Relaxed crystal structures

Bi7Ta3O18 (P1), relaxed in r2SCAN+rVV10:
{"group": "P1", "cell": {"a": 6.619, "b": 7.588, "c": 16.436, "alpha": 103.26, "beta": 93.11, "gamma": 90.09}, "sites": [["Bi", "1a", 0, 0, 0], ["Bi", "1a", 0.0052, 0.4801, 0.9717], ["Bi", "1a", 0.1312, 0.0343, 0.5822], ["Bi", "1a", 0.1264, 0.5393, 0.6109], ["Bi", "1a", 0.2895, 0.9012, 0.7967], ["Bi", "1a", 0.3577, 0.387, 0.7893], ["Bi", "1a", 0.4751, 0.7511, 0.0078], ["Bi", "1a", 0.4837, 0.249, 0.0089], ["Bi", "1a", 0.6163, 0.8036, 0.6138], ["Bi", "1a", 0.6305, 0.2888, 0.5815], ["Bi", "1a", 0.6605, 0.0977, 0.1976], ["Bi", "1a", 0.7163, 0.5934, 0.187], ["Bi", "1a", 0.9091, 0.6996, 0.4049], ["Bi", "1a", 0.9694, 0.2095, 0.3965], ["Ta", "1a", 0.1897, 0.8406, 0.1834], ["Ta", "1a", 0.1929, 0.339, 0.1848], ["Ta", "1a", 0.4254, 0.4578, 0.4108], ["Ta", "1a", 0.4307, 0.9533, 0.4068], ["Ta", "1a", 0.8236, 0.6442, 0.7904], ["Ta", "1a", 0.8268, 0.1405, 0.7886], ["O", "1a", 0.117, 0.5773, 0.7561], ["O", "1a", 0.121, 0.1809, 0.7775], ["O", "1a", 0.1238, 0.5037, 0.4315], ["O", "1a", 0.1288, 0.9253, 0.4394], ["O", "1a", 0.1337, 0.5976, 0.1997], ["O", "1a", 0.1638, 0.3136, 0.0556], ["O", "1a", 0.1673, 0.734, 0.0565], ["O", "1a", 0.243, 0.0746, 0.1538], ["O", "1a", 0.2826, 0.8222, 0.6601], ["O", "1a", 0.3057, 0.9304, 0.2943], ["O", "1a", 0.3131, 0.979, 0.9591], ["O", "1a", 0.3192, 0.3597, 0.2928], ["O", "1a", 0.3285, 0.4719, 0.9299], ["O", "1a", 0.3245, 0.3168, 0.639], ["O", "1a", 0.3649, 0.217, 0.434], ["O", "1a", 0.4612, 0.9735, 0.5322], ["O", "1a", 0.4636, 0.5611, 0.5324], ["O", "1a", 0.4784, 0.6935, 0.3863], ["O", "1a", 0.4921, 0.365, 0.1501], ["O", "1a", 0.492, 0.7846, 0.152], ["O", "1a", 0.5379, 0.0995, 0.8002], ["O", "1a", 0.5455, 0.7034, 0.8014], ["O", "1a", 0.6515, 0.037, 0.0669], ["O", "1a", 0.7031, 0.0029, 0.3929], ["O", "1a", 0.7063, 0.3977, 0.3971], ["O", "1a", 0.7453, 0.5292, 0.0597], ["O", "1a", 0.7727, 0.537, 0.6643], ["O", "1a", 0.7733, 0.1365, 0.6682], ["O", "1a", 0.7861, 0.4093, 0.8188], ["O", "1a", 0.8801, 0.7755, 0.5334], ["O", "1a", 0.8821, 0.8801, 0.7598], ["O", "1a", 0.887, 0.1564, 0.9115], ["O", "1a", 0.9092, 0.8947, 0.1944], ["O", "1a", 0.9131, 0.2965, 0.1989], ["O", "1a", 0.9225, 0.7472, 0.9051], ["O", "1a", 0.968, 0.2554, 0.5267]]}

CaBi4O9 (Cmc21), relaxed in r2SCAN+rVV10:
{"group": "Cmc2_1", "cell": {"a": 25.515, "b": 5.573, "c": 5.591}, "sites": [["Ca", "4a", 0, 0.2392, 0], ["Bi", "8b", 0.2013, 0.7795, 0.4579], ["Bi", "8b", 0.0835, 0.2517, 0.5496], ["O", "4a", 0, 0.3487, 0.5866], ["O", "8b", 0.1607, 0.1727, 0.5514], ["O", "8b", 0.2499, 0.9873, 0.7391], ["O", "8b", 0.0566, 0.9579, 0.7663], ["O", "8b", 0.0884, 0.4096, 0.8951]]}

TlBi25O39 (P1), relaxed in r2SCAN+rVV10:
{"group": "P1", "cell": {"a": 8.841, "b": 8.849, "c": 14.376, "alpha": 90.26, "beta": 90.21, "gamma": 109.68}, "sites": [["Tl", "1a", 0.0021, 0.0015, -0.0013], ["Bi", "1a", 0.0284, 0.3285, 0.1653], ["Bi", "1a", 0.0611, 0.2631, 0.4241], ["Bi", "1a", 0.0799, 0.941, 0.2496], ["Bi", "1a", 0.1546, 0.4842, 0.658], ["Bi", "1a", 0.2292, 0.7257, 0.4298], ["Bi", "1a", 0.2359, 0.7518, 0.071], ["Bi", "1a", 0.2381, 0.3998, 0.9106], ["Bi", "1a", 0.2671, 0.0718, 0.5848], ["Bi", "1a", 0.3316, 0.0178, 0.8364], ["Bi", "1a", 0.4047, 0.2322, 0.0979], ["Bi", "1a", 0.4379, 0.5904, 0.2445], ["Bi", "1a", 0.4787, 0.4712, 0.4861], ["Bi", "1a", 0.4941, 0.1348, 0.3457], ["Bi", "1a", 0.5203, 0.8174, 0.669], ["Bi", "1a", 0.5828, 0.4382, 0.7493], ["Bi", "1a", 0.5888, 0.7703, 0.9185], ["Bi", "1a", 0.6745, 0.9914, 0.1518], ["Bi", "1a", 0.7239, 0.2282, 0.5805], ["Bi", "1a", 0.7336, 0.8827, 0.4131], ["Bi", "1a", 0.7433, 0.2378, 0.9292], ["Bi", "1a", 0.7761, 0.5864, 0.0827], ["Bi", "1a", 0.8281, 0.5169, 0.3321], ["Bi", "1a", 0.8913, 0.7263, 0.5981], ["Bi", "1a", 0.9417, 0.0776, 0.7559], ["Bi", "1a", 0.9899, 0.6564, 0.8474], ["O", "1a", 0.0125, 0.2479, 0.6322], ["O", "1a", 0.0081, 0.246, 0.0059], ["O", "1a", 0.0477, 0.9283, 0.691], ["O", "1a", 0.0668, 0.4226, 0.3174], ["O", "1a", 0.0629, 0.4374, 0.8266], ["O", "1a", 0.1206, 0.4964, 0.5042], ["O", "1a", 0.1848, 0.1814, 0.8194], ["O", "1a", 0.1885, 0.1856, 0.1921], ["O", "1a", 0.2036, 0.815, 0.5603], ["O", "1a", 0.243, 0.5014, 0.1271], ["O", "1a", 0.2435, 0.9948, 0.0057], ["O", "1a", 0.2541, 0.0099, 0.3711], ["O", "1a", 0.3219, 0.7022, 0.9452], ["O", "1a", 0.3922, 0.3958, 0.6174], ["O", "1a", 0.4246, 0.0669, 0.6912], ["O", "1a", 0.4323, 0.5445, 0.8114], ["O", "1a", 0.4468, 0.0612, 0.1834], ["O", "1a", 0.4977, 0.1188, 0.5031], ["O", "1a", 0.5008, 0.2309, 0.8821], ["O", "1a", 0.5076, 0.713, 0.5036], ["O", "1a", 0.5215, 0.7535, 0.1351], ["O", "1a", 0.5456, 0.4302, 0.1965], ["O", "1a", 0.5584, 0.9279, 0.3295], ["O", "1a", 0.5677, 0.9212, 0.813], ["O", "1a", 0.634, 0.9974, 0.0033], ["O", "1a", 0.6863, 0.6828, 0.317], ["O", "1a", 0.693, 0.6895, 0.6972], ["O", "1a", 0.7037, 0.3201, 0.0598], ["O", "1a", 0.7159, 0.4935, 0.5109], ["O", "1a", 0.7288, 0.9888, 0.6199], ["O", "1a", 0.756, 0.5066, 0.8725], ["O", "1a", 0.8132, 0.2015, 0.4475], ["O", "1a", 0.8792, 0.8837, 0.1226], ["O", "1a", 0.879, 0.8754, 0.879], ["O", "1a", 0.9249, 0.5716, 0.1925], ["O", "1a", 0.9285, 0.0423, 0.3169], ["O", "1a", 0.9368, 0.5563, 0.682], ["O", "1a", 0.9932, 0.728, 0.3853], ["O", "1a", 1.0019, 0.6321, 0.0039]]}

Bi12SiO20 (I23), relaxed in r2SCAN+rVV10:
{"group": "I23", "cell": {"a": 10.07}, "sites": [["Si", "2a", 0, 0, 0], ["Bi", "24f", 0.175, 0.3184, 0.0152], ["O", "24f", 0.1334, 0.2534, 0.4866], ["O", "8c", 0.1976, 0.1976, 0.1976], ["O", "8c", 0.9055, 0.9055, 0.9055]]}
